Relaxed surfaces of AsP9In6Cd2Sn2 (C2)

Miller indices refer to the conventional cell with roughly a = 29.4 Å, b = 5.9 Å, c = 5.9 Å, beta = 90.0°. A slab's termination, or an adsorbate's site, needn't be the most stable one. Unless it was free, the lattice is the bulk crystal's, which may come from another functional.

A (011) slab (5 As, 10 Cd, 30 In, 45 P and 10 Sn atoms), relaxed in r2SCAN+rVV10 with the first 20 atoms held:
100
Lattice="8.364 0 0 0.0034 29.2934 0 0 0 22.8312" pbc="T T F"
P 0.022 0 11.39
As 4.155 0 11.439
In 2.049 1.538 11.407
In 6.31 1.486 11.41
P 4.175 5.874 11.372
In 2.082 7.33 11.41
In 6.276 7.318 11.423
P 0.019 11.668 11.407
P 4.175 11.672 11.424
In 2.095 13.162 11.376
P 0.008 17.626 11.395
P 4.173 17.623 11.42
Sn 2.092 19.046 11.427
Cd 6.27 19.096 11.405
P 4.225 23.42 11.42
P 8.32 23.441 11.412
Cd 2.101 24.845 11.418
Sn 6.262 24.895 11.414
P 0.001 5.853 11.459
In 6.279 13.109 11.455
P 8.361 5.724 6.832
P 4.173 11.532 6.858
As 8.358 29.141 6.945
P 8.319 17.448 7.026
P 4.224 17.465 7.019
P 0.08 23.263 7.034
P 4.106 23.274 7.036
P 4.197 29.118 6.99
P 0.003 11.471 7.119
P 4.185 5.705 7.159
In 2.155 12.746 7.63
In 6.204 12.732 7.621
Cd 2.086 18.699 7.632
Cd 6.279 24.45 7.642
In 2.15 1.092 7.688
In 6.216 1.127 7.673
In 1.992 6.933 7.662
In 6.373 6.939 7.664
Sn 6.273 18.635 7.694
Sn 2.089 24.498 7.715
Cd 8.36 4.565 9.169
Cd 4.183 10.343 9.171
In 4.21 27.828 9.217
P 2.064 3.019 9.318
P 6.298 3.013 9.342
Sn 4.183 4.394 9.311
P 2.095 8.822 9.334
P 6.267 8.819 9.345
Sn 8.362 10.222 9.311
P 2.106 14.663 9.279
In 0.043 16.172 9.258
In 4.138 16.206 9.259
P 6.273 20.56 9.268
In 0.021 22.006 9.271
In 4.162 22.005 9.266
P 6.279 26.336 9.335
P 2.094 26.384 9.336
In 8.343 27.839 9.255
As 6.258 14.668 9.352
P 2.091 20.52 9.387
P 2.106 3.017 13.497
P 6.254 3.012 13.475
Sn 8.36 4.398 13.544
P 2.081 8.815 13.499
P 6.274 8.827 13.488
Sn 4.172 10.222 13.517
P 6.287 14.666 13.479
P 2.086 20.518 13.464
P 6.271 20.557 13.543
P 6.288 26.339 13.492
P 2.093 26.385 13.498
In 8.346 27.853 13.546
Cd 4.182 4.557 13.634
As 2.074 14.663 13.551
In 4.219 16.172 13.561
In 8.325 16.208 13.557
In 0.016 22.008 13.556
In 4.159 22.001 13.572
In 4.213 27.817 13.643
Cd 8.363 10.344 13.664
In 2.076 1.096 15.137
Sn 6.274 18.656 15.148
Sn 2.081 24.497 15.116
In 6.286 1.13 15.152
In 2.193 6.925 15.168
In 6.167 6.943 15.165
In 2.019 12.687 15.238
In 6.333 12.793 15.173
Cd 2.093 18.664 15.19
Cd 6.284 24.455 15.187
P 8.357 5.72 15.686
P 4.207 11.471 15.709
P 4.243 17.442 15.797
P 8.305 17.454 15.806
P 0.076 23.258 15.799
P 4.108 23.284 15.793
P 4.194 29.202 15.796
As 8.356 29.068 15.919
P 4.186 5.704 15.981
P 8.319 11.536 15.975

A (011) slab (5 As, 10 Cd, 30 In, 45 P and 10 Sn atoms), relaxed in r2SCAN+rVV10 with the first 40 atoms held:
100
Lattice="8.364 0 0 0.0034 29.2934 0 0 0 24.9176" pbc="T T F"
P 0.022 0 11.39
As 4.155 0 11.439
In 2.049 1.538 11.407
In 6.31 1.486 11.41
P 4.175 5.874 11.372
In 2.082 7.33 11.41
In 6.276 7.318 11.423
P 0.019 11.668 11.407
P 4.175 11.672 11.424
In 2.095 13.162 11.376
P 0.008 17.626 11.395
P 4.173 17.623 11.42
Sn 2.092 19.046 11.427
Cd 6.27 19.096 11.405
P 4.225 23.42 11.42
P 8.32 23.441 11.412
Cd 2.101 24.845 11.418
Sn 6.262 24.895 11.414
P 0.001 5.853 11.459
In 6.279 13.109 11.455
P 2.079 2.976 13.511
P 6.278 2.98 13.486
Cd 4.176 4.449 13.496
Sn 8.362 4.4 13.518
P 2.131 8.774 13.511
P 6.226 8.795 13.503
Cd 0.008 10.199 13.509
Sn 4.168 10.248 13.505
As 2.065 14.647 13.53
P 6.296 14.647 13.481
In 4.22 16.133 13.501
In 8.323 16.185 13.498
P 2.084 20.521 13.463
In 4.186 21.965 13.514
In 8.355 21.977 13.501
P 2.085 26.319 13.515
P 6.293 26.315 13.498
In 0.005 27.809 13.467
In 4.189 27.756 13.546
P 6.275 20.5 13.55
P 8.364 5.758 6.85
As 8.356 29.16 6.94
P 4.197 29.139 6.989
P 0.082 23.259 7.068
P 4.097 23.27 7.068
P 4.185 5.732 7.188
In 2.147 1.09 7.685
In 6.218 1.128 7.672
In 1.993 6.946 7.735
In 6.374 6.949 7.737
Cd 6.275 24.391 7.68
Sn 2.086 24.485 7.716
Sn 8.358 10.655 8.987
Cd 8.36 4.529 9.126
P 2.11 14.389 9.12
As 6.257 14.39 9.109
P 2.088 20.269 9.23
In 4.206 27.808 9.198
In 8.346 27.824 9.246
P 2.066 3.021 9.329
Sn 4.183 4.38 9.301
In 0.125 21.903 9.269
In 4.049 21.902 9.259
P 6.278 26.337 9.326
P 2.092 26.388 9.329
P 6.296 3.017 9.355
P 1.919 8.863 9.368
P 6.446 8.854 9.38
P 6.268 20.743 9.533
Cd 4.185 9.827 9.675
In 0.058 15.661 9.812
In 4.127 15.706 9.796
In 6.363 12.749 15.133
In 2.131 7.038 15.234
In 6.232 7.067 15.234
In 1.984 12.661 15.187
Sn 6.269 18.611 15.152
Cd 2.092 18.652 15.161
Sn 2.084 24.678 15.506
In 2.121 1.43 15.599
In 6.239 1.469 15.598
P 4.198 29.276 15.592
P 8.357 5.811 15.703
P 4.198 11.457 15.696
P 0.04 23.217 15.7
P 4.129 23.218 15.698
Cd 6.263 24.718 15.679
As 8.351 29.249 15.686
P 4.228 17.385 15.753
P 8.315 17.394 15.764
P 4.188 5.805 15.869
P 8.322 11.404 15.866
In 4.223 27.288 17.208
Cd 0.001 3.851 17.345
In 8.307 27.155 17.283
Sn 4.184 3.796 17.408
P 2.121 25.993 17.715
P 2.121 2.641 17.921
P 6.244 2.648 17.936
P 6.219 26.057 17.957

A (011) slab (5 As, 10 Cd, 30 In, 45 P and 10 Sn atoms), relaxed in r2SCAN+rVV10 with the first 40 atoms held:
100
Lattice="8.364 0 0 0.0034 29.2934 0 0 0 24.9176" pbc="T T F"
P 0.022 0 11.39
As 4.155 0 11.439
In 2.049 1.538 11.407
In 6.31 1.486 11.41
P 4.175 5.874 11.372
In 2.082 7.33 11.41
In 6.276 7.318 11.423
P 0.019 11.668 11.407
P 4.175 11.672 11.424
In 2.095 13.162 11.376
P 0.008 17.626 11.395
P 4.173 17.623 11.42
Sn 2.092 19.046 11.427
Cd 6.27 19.096 11.405
P 4.225 23.42 11.42
P 8.32 23.441 11.412
Cd 2.101 24.845 11.418
Sn 6.262 24.895 11.414
P 0.001 5.853 11.459
In 6.279 13.109 11.455
P 2.079 2.976 13.511
P 6.278 2.98 13.486
Cd 4.176 4.449 13.496
Sn 8.362 4.4 13.518
P 2.131 8.774 13.511
P 6.226 8.795 13.503
Cd 0.008 10.199 13.509
Sn 4.168 10.248 13.505
As 2.065 14.647 13.53
P 6.296 14.647 13.481
In 4.22 16.133 13.501
In 8.323 16.185 13.498
P 2.084 20.521 13.463
In 4.186 21.965 13.514
In 8.355 21.977 13.501
P 2.085 26.319 13.515
P 6.293 26.315 13.498
In 0.005 27.809 13.467
In 4.189 27.756 13.546
P 6.275 20.5 13.55
P 8.363 5.758 6.851
As 8.355 29.165 6.939
P 4.196 29.142 6.988
P 0.083 23.255 7.086
P 4.1 23.262 7.086
P 4.185 5.736 7.183
In 2.146 1.095 7.684
In 6.217 1.133 7.671
In 1.992 6.95 7.733
In 6.374 6.953 7.735
Cd 6.275 24.39 7.691
Sn 2.089 24.477 7.731
Sn 8.358 10.656 8.987
Cd 8.36 4.532 9.127
P 2.11 14.389 9.12
As 6.257 14.389 9.11
P 2.09 20.275 9.237
In 4.204 27.811 9.197
In 8.347 27.828 9.244
P 2.067 3.023 9.331
Sn 4.182 4.387 9.296
In 0.106 21.885 9.286
In 4.073 21.882 9.277
P 6.278 26.343 9.331
P 2.092 26.391 9.334
P 6.295 3.019 9.357
P 1.918 8.863 9.368
P 6.447 8.855 9.381
P 6.271 20.666 9.462
Cd 4.184 9.828 9.674
In 0.057 15.662 9.811
In 4.127 15.707 9.796
In 6.364 12.749 15.132
In 2.131 7.039 15.234
In 6.233 7.068 15.235
In 1.983 12.66 15.185
Cd 2.092 18.649 15.159
Sn 6.269 18.61 15.15
Sn 2.087 24.688 15.519
In 2.121 1.431 15.598
In 6.239 1.471 15.598
P 4.199 29.278 15.59
P 8.357 5.81 15.703
P 4.198 11.456 15.697
P 0.024 23.278 15.664
P 4.146 23.275 15.664
Cd 6.262 24.752 15.698
As 8.35 29.25 15.684
P 4.228 17.384 15.753
P 8.315 17.395 15.763
P 4.188 5.802 15.866
P 8.322 11.402 15.865
In 4.224 27.299 17.217
Cd 0.002 3.85 17.344
In 8.308 27.165 17.294
Sn 4.183 3.796 17.407
P 2.123 26.005 17.724
P 2.122 2.638 17.921
P 6.244 2.649 17.936
P 6.22 26.08 17.982

A (510) slab (3 As, 6 Cd, 18 In, 27 P and 6 Sn atoms), relaxed in r2SCAN+rVV10 with the first 20 atoms held:
60
Lattice="5.913 0 0 0.0024 20.8143 0 0 0 24.876" pbc="T T F"
P 2.951 1.909 11.423
Sn 4.447 3.939 11.411
P 2.993 5.998 11.418
In 4.429 8.107 11.408
P 2.927 10.169 11.427
Cd 4.448 12.232 11.36
P 2.969 14.328 11.353
In 4.415 16.437 11.365
P 2.961 18.536 11.377
In 4.407 20.628 11.47
In 1.516 14.26 13.447
Cd 1.472 1.882 13.519
P 5.882 3.95 13.475
In 1.491 5.997 13.481
P 0.038 8.092 13.454
Sn 1.473 10.156 13.485
P 0.007 12.207 13.458
As 0.005 16.385 13.508
In 1.507 18.528 13.476
P 0.003 20.598 13.523
P 2.76 18.55 6.938
P 2.749 1.959 7
P 2.88 6.092 6.972
P 2.865 10.156 7.104
P 2.732 14.321 7.075
Cd 4.041 16.479 7.564
In 3.958 20.617 7.609
In 4.05 3.962 7.693
Sn 4.063 8.087 7.728
In 4.069 12.325 7.733
In 1.581 18.454 9.18
In 1.524 1.899 9.254
Cd 1.559 6.039 9.251
P 0.028 8.108 9.337
In 1.484 10.207 9.296
P 0.084 12.305 9.322
Sn 1.514 14.407 9.263
P 0.013 16.424 9.274
As 0.016 20.583 9.331
P 0.028 3.992 9.367
P 3.04 1.786 15.547
P 2.991 10.131 15.511
P 2.988 14.329 15.536
In 4.431 3.892 15.598
P 2.99 6.001 15.558
Cd 4.522 8.078 15.625
In 4.465 12.252 15.619
P 2.964 18.502 15.602
Sn 4.486 20.504 15.632
In 4.478 16.427 15.748
In 1.122 1.774 17.148
Sn 1.101 6.006 17.152
In 1.108 10.123 17.196
In 1.08 14.341 17.217
Cd 1.063 18.453 17.297
P 5.825 3.935 17.782
P 5.688 20.608 17.824
P 5.837 8.001 17.908
P 5.745 16.36 17.942
As 5.692 12.184 17.974

A (111) slab (3 As, 6 Cd, 18 In, 27 P and 6 Sn atoms), relaxed in r2SCAN+rVV10 with the first 20 atoms held:
60
Lattice="8.364 0 0 2.0936 14.795 0 0 0 26.2227" pbc="T T F"
P 4.175 5.23 11.33
P 8.365 5.197 11.413
In 2.082 6.666 11.573
In 6.276 6.652 11.584
P 4.175 10.962 12.201
P 8.383 10.961 12.184
In 2.095 12.444 12.364
In 6.279 12.381 12.434
P 2.079 2.059 13.038
P 6.278 2.066 13.013
Cd 4.176 3.52 13.231
Sn 8.362 3.467 13.246
P 2.131 7.798 13.858
P 6.226 7.82 13.852
Cd 8.372 9.209 14.057
Sn 4.168 9.259 14.06
As 2.065 13.61 14.707
P 6.296 13.617 14.658
In 2.126 0.29 14.888
In 6.229 0.342 14.893
P 8.358 5.717 6.876
P 4.18 5.673 7.186
P 4.171 11.508 7.696
In 1.997 6.776 7.847
In 6.36 6.782 7.848
P 8.368 11.41 7.93
In 2.151 12.601 8.635
In 6.207 12.581 8.621
P 6.263 2.607 8.745
P 2.09 2.627 8.758
Cd 8.35 4.123 8.95
Sn 4.183 3.974 9.076
P 2.09 8.448 9.749
P 6.268 8.443 9.758
Cd 4.181 9.959 9.773
Sn 8.359 9.835 9.897
P 2.104 14.254 10.542
As 6.26 14.26 10.602
In 2.042 1.025 10.666
In 6.317 0.998 10.653
P 8.357 4.695 15.445
P 4.182 4.555 15.591
In 6.217 6.087 15.749
In 2.139 6.076 15.759
P 4.202 10.379 16.324
P 8.357 10.415 16.342
In 6.258 11.878 16.585
In 2.115 11.809 16.655
Cd 8.363 2.695 16.958
P 2.175 1.486 17.19
P 6.192 1.485 17.216
Sn 4.181 3.042 17.65
Cd 4.194 8.274 17.739
Sn 8.35 8.308 17.662
P 2.021 7.017 18.15
P 6.342 6.984 18.158
In 4.184 14.149 18.525
In 8.366 14.114 18.508
P 2.104 12.84 19.002
As 6.262 12.722 19.115

A (11-1) slab (3 As, 6 Cd, 18 In, 27 P and 6 Sn atoms), relaxed in r2SCAN+rVV10 with the first 20 atoms held:
60
Lattice="8.364 0 0 -2.0902 14.7955 0 0 0 26.2413" pbc="T T F"
In 2.126 2.653 11.34
In 6.229 2.705 11.33
P 4.203 1.18 11.53
As -0.029 1.187 11.579
Sn -0.016 11.624 12.175
Cd 4.188 11.575 12.186
P 2.043 10.184 12.379
P 6.312 10.165 12.39
Sn 4.178 5.835 13.015
Cd -0.008 5.882 12.986
P 2.094 4.425 13.184
P 6.259 4.425 13.21
In 4.182 0.003 13.796
In 6.276 14.757 13.881
P 0.016 13.324 14.038
P 4.172 13.33 14.054
In 2.078 9.03 14.654
In 6.273 9.02 14.668
P 4.171 7.583 14.822
P -0.002 7.575 14.911
As 4.168 0.335 7.142
P 0.006 0.343 7.197
In 2.042 1.703 7.692
In 6.314 1.673 7.711
P 2.16 9.363 8.078
P 6.197 9.374 8.078
Cd 0.001 10.641 8.494
Sn 4.175 10.683 8.565
Sn -0.002 5.363 8.672
P 2.027 3.841 9.024
P 6.32 3.847 8.996
Cd 4.173 5.106 9.246
In 2.069 14.216 9.642
In 6.291 14.2 9.596
P -0.001 12.745 9.91
P 4.18 12.781 9.895
In 2.051 8.461 10.485
In 6.303 8.461 10.478
P -0.006 6.95 10.642
P 4.178 7.056 10.802
P 0.009 1.819 15.633
In 2.041 3.394 15.569
In 6.314 3.366 15.584
As 4.164 1.832 15.683
Sn 4.17 12.204 16.34
P 2.083 10.806 16.494
P 6.266 10.816 16.482
Cd -0.004 12.325 16.472
Sn -0.007 6.335 17.177
Cd 4.19 6.428 17.242
P 2.058 4.927 17.528
P 6.305 4.909 17.538
In 4.107 0.129 17.639
In 0.054 0.203 17.578
P 4.197 13.781 18.306
In 2.195 9.124 18.382
In 6.164 9.141 18.38
P -0.041 13.878 18.544
P -0.007 8.05 19.049
P 4.185 8.016 19.329

A (11-1) slab (3 As, 6 Cd, 18 In, 27 P and 6 Sn atoms), relaxed in r2SCAN+rVV10 with the first 20 atoms held:
60
Lattice="8.364 0 0 -2.0902 14.7955 0 0 0 26.2413" pbc="T T F"
In 2.126 2.653 11.34
In 6.229 2.705 11.33
P 4.203 1.18 11.53
As -0.029 1.187 11.579
Sn -0.016 11.624 12.175
Cd 4.188 11.575 12.186
P 2.043 10.184 12.379
P 6.312 10.165 12.39
Sn 4.178 5.835 13.015
Cd -0.008 5.882 12.986
P 2.094 4.425 13.184
P 6.259 4.425 13.21
In 4.182 0.003 13.796
In 6.276 14.757 13.881
P 0.016 13.324 14.038
P 4.172 13.33 14.054
In 2.078 9.03 14.654
In 6.273 9.02 14.668
P 4.171 7.583 14.822
P -0.002 7.575 14.911
As 4.168 0.338 7.145
P 0.006 0.347 7.202
In 2.044 1.711 7.701
In 6.313 1.682 7.721
P 2.159 9.36 8.083
P 6.197 9.369 8.082
Cd -0.001 10.635 8.497
Sn 0 5.394 8.611
Sn 4.175 10.675 8.575
P 2.015 3.845 9.034
P 6.337 3.852 9.007
Cd 4.175 5.084 9.251
In 2.07 14.217 9.64
In 6.29 14.2 9.594
P 0 12.743 9.911
P 4.18 12.779 9.899
In 2.042 8.45 10.487
In 6.311 8.449 10.481
P -0.006 6.934 10.641
P 4.178 7.052 10.802
P 0.009 1.821 15.64
In 2.042 3.387 15.559
In 6.312 3.358 15.574
As 4.163 1.83 15.691
Sn 4.171 12.205 16.341
P 2.083 10.808 16.492
P 6.268 10.817 16.481
Cd -0.003 12.324 16.467
Sn -0.009 6.35 17.182
Cd 4.191 6.472 17.269
P 2.074 4.992 17.465
P 6.288 4.968 17.479
In 4.105 0.124 17.643
In 0.053 0.199 17.579
P 4.196 13.78 18.308
In 2.186 9.136 18.391
In 6.175 9.154 18.389
P -0.043 13.872 18.543
P -0.006 8.055 19.062
P 4.186 8.063 19.351

A (40-1) slab (6 As, 12 Cd, 36 In, 54 P and 12 Sn atoms), relaxed in r2SCAN+rVV10 with the first 46 atoms held:
120
Lattice="11.831 0 0 2.9577 18.8265 0 0 0 28.1807" pbc="T T F"
Cd 4.433 10.727 11.489
Cd 10.348 10.727 11.489
P 5.946 8.679 11.79
P 11.861 8.679 11.79
In 4.44 6.628 11.98
In 10.355 6.628 11.98
P 5.89 4.549 12.256
P 11.806 4.549 12.256
Sn 4.445 2.5 12.447
Sn 10.361 2.5 12.447
P 5.897 0.455 12.718
P 11.812 0.455 12.718
In 7.364 17.211 12.905
In 13.28 17.211 12.905
As 2.993 15.111 13.14
As 8.909 15.111 13.14
In 7.364 13.012 13.376
In 13.28 13.012 13.376
P 2.939 10.941 13.563
P 8.854 10.941 13.563
Sn 1.488 8.897 13.834
Sn 7.403 8.897 13.834
P 2.932 6.848 14.025
P 8.848 6.848 14.025
In 1.482 4.768 14.301
In 7.397 4.768 14.301
P 2.988 2.717 14.491
P 8.904 2.717 14.491
Cd 1.475 0.669 14.792
Cd 7.391 0.669 14.792
P 5.927 17.425 15.011
P 11.842 17.425 15.011
In 4.461 15.358 15.283
In 10.376 15.358 15.283
P 5.882 13.254 15.441
P 11.797 13.254 15.441
In 4.461 11.149 15.599
In 10.376 11.149 15.599
P 5.927 9.083 15.87
P 11.842 9.083 15.87
Cd 4.433 7.012 16.089
Cd 10.348 7.012 16.089
P 5.946 4.964 16.39
P 11.861 4.964 16.39
In 4.44 2.913 16.58
In 10.355 2.913 16.58
P 5.922 12.616 7.119
P 6.046 8.264 7.521
P 12.019 8.298 7.529
P 6.015 4.172 7.823
P 11.914 4.203 7.814
In 4.914 10.539 7.9
In 11.044 10.607 8.198
As 3.153 18.784 8.219
As 9.088 18.823 8.226
Sn 10.761 6.314 8.33
Sn 4.864 6.264 8.35
In 10.729 2.154 8.736
P 2.903 14.52 8.67
P 9.007 14.679 8.749
In 4.808 2.16 8.755
Sn 7.34 12.8 9.091
Sn 13.14 12.547 9.174
In 13.616 16.747 9.177
In 7.741 16.809 9.206
P 2.908 10.577 9.441
P 8.84 10.71 9.409
In 1.562 8.471 9.724
In 7.456 8.591 9.669
P 2.956 6.358 9.924
P 8.864 6.461 9.911
Cd 1.395 4.315 10.097
Cd 7.337 4.38 10.098
P 2.922 2.274 10.43
P 8.848 2.324 10.421
In 1.424 0.168 10.579
In 7.356 0.226 10.581
P 5.812 16.888 10.844
In 4.343 14.711 10.869
In 10.318 14.813 10.937
P 11.747 16.961 10.873
P 5.965 12.783 11.257
P 11.827 12.8 11.326
P 11.813 0.843 16.752
P 5.859 0.814 16.861
Sn 13.348 17.644 17.04
Sn 7.262 17.66 17.169
P 2.938 15.568 17.346
P 8.8 15.626 17.301
In 7.283 13.522 17.603
In 13.24 13.506 17.582
As 2.958 11.36 17.753
As 8.91 11.416 17.767
In 13.268 9.229 18.03
In 7.358 9.317 18.03
P 2.901 7.125 18.167
P 8.839 7.226 18.168
Sn 7.37 5.213 18.45
In 7.773 0.942 18.454
Sn 1.436 5.059 18.476
P 2.736 2.885 18.573
P 8.829 3.202 18.634
In 1.232 0.605 18.955
Cd 10.473 15.117 19.034
Cd 4.843 15.657 19.058
In 4.915 11.606 19.444
P 6.108 17.853 19.359
P 12.397 18.134 19.419
In 10.874 11.469 19.479
In 10.745 7.24 19.823
In 4.801 7.467 19.779
P 12.146 13.596 19.916
P 6.166 13.693 19.87
Cd 4.429 3.916 19.969
Cd 10.818 2.965 20.243
P 6.083 9.53 20.246
P 12.008 9.368 20.257
P 11.009 0.433 20.544
P 12.007 5.191 20.631
P 6.15 5.47 20.655

A (401) slab (6 As, 12 Cd, 36 In, 54 P and 12 Sn atoms), relaxed in r2SCAN+rVV10 with the first 46 atoms held:
120
Lattice="11.831 0 0 2.9577 18.8235 0 0 0 28.1829" pbc="T T F"
Cd 4.433 2.286 11.516
Cd 10.348 2.286 11.516
P 2.932 4.338 11.791
P 8.848 4.338 11.791
In 4.44 6.384 12.007
In 10.355 6.384 12.007
P 2.988 8.467 12.256
P 8.904 8.467 12.256
Sn 4.445 10.511 12.474
Sn 10.361 10.511 12.474
P 2.969 12.54 12.721
P 8.885 12.54 12.721
In 4.407 14.645 12.956
In 10.322 14.645 12.956
P 2.924 16.714 13.154
P 8.839 16.714 13.154
In 4.407 18.783 13.352
In 10.322 18.783 13.352
P 5.927 2.064 13.587
P 11.842 2.064 13.587
Sn 1.488 4.093 13.834
Sn 7.403 4.093 13.834
P 5.946 6.137 14.052
P 11.861 6.137 14.052
In 1.482 8.22 14.301
In 7.397 8.22 14.301
P 5.89 10.265 14.517
P 11.806 10.265 14.517
Cd 7.391 12.318 14.791
Cd 13.306 12.318 14.791
P 5.897 14.39 15.019
P 11.812 14.39 15.019
In 7.418 16.425 15.244
In 13.334 16.425 15.244
As 5.951 18.571 15.454
As 11.867 18.571 15.454
In 4.461 1.893 15.664
In 10.376 1.893 15.664
P 2.939 3.927 15.89
P 8.854 3.927 15.89
Cd 4.433 6 16.117
Cd 10.348 6 16.117
P 2.932 8.052 16.392
P 8.848 8.052 16.392
In 4.44 10.098 16.608
In 10.355 10.098 16.608
P 2.931 0.436 7.085
P 2.839 4.748 7.535
P 8.696 4.713 7.542
P 2.862 8.849 7.827
P 8.795 8.817 7.818
In 3.98 2.474 7.919
In 9.688 2.41 8.213
Sn 9.945 6.705 8.347
P 2.76 12.961 8.325
P 8.698 12.999 8.315
Sn 4.011 6.755 8.367
P 8.899 17.322 8.699
In 4.055 10.866 8.774
In 9.966 10.872 8.754
P 2.805 17.169 8.773
Sn 1.565 0.188 9.083
In 9.96 15.049 9.146
Sn 7.596 0.443 9.163
In 4.008 14.989 9.172
P 11.877 2.271 9.446
P 5.976 2.401 9.472
In 1.416 4.403 9.672
In 7.307 4.521 9.727
P 11.841 6.533 9.928
P 5.917 6.635 9.94
Cd 1.538 8.609 10.096
Cd 7.48 8.672 10.096
P 5.948 10.704 10.436
P 11.852 10.655 10.428
In 13.366 12.727 10.572
In 7.468 12.783 10.568
As 6.013 14.947 10.841
As 11.909 14.878 10.87
In 7.538 17.156 10.942
In 13.398 17.062 11.004
P 2.904 0.225 11.272
P 8.868 0.211 11.344
P 3.028 12.203 16.849
P 8.902 12.179 16.753
Sn 10.324 14.204 17.051
Sn 4.575 14.187 17.189
P 2.994 16.187 17.331
P 8.879 16.258 17.351
In 10.36 18.355 17.638
In 4.471 18.328 17.667
P 11.804 1.595 17.766
P 5.923 1.651 17.752
In 1.489 3.643 18.039
In 7.413 3.726 18.04
P 11.868 5.767 18.184
P 5.98 5.866 18.183
Sn 1.51 7.783 18.45
In 12.961 12.042 18.447
Sn 7.443 7.941 18.478
P 6.155 10.124 18.585
P 11.883 9.799 18.656
In 7.665 12.421 18.96
Cd 13.038 16.524 19.031
Cd 6.959 16.161 19.052
In 4.033 1.369 19.4
In 9.909 1.47 19.441
P 11.32 13.708 19.398
P 5.718 13.958 19.382
In 4.081 5.566 19.804
In 9.97 5.789 19.849
P 5.688 18.148 19.882
P 11.523 18.22 19.926
Cd 4.451 9.112 19.979
Cd 9.888 10.083 20.258
As 2.777 3.433 20.355
As 8.691 3.581 20.361
P 8.706 7.847 20.635
P 9.727 12.625 20.553
P 2.724 7.566 20.662
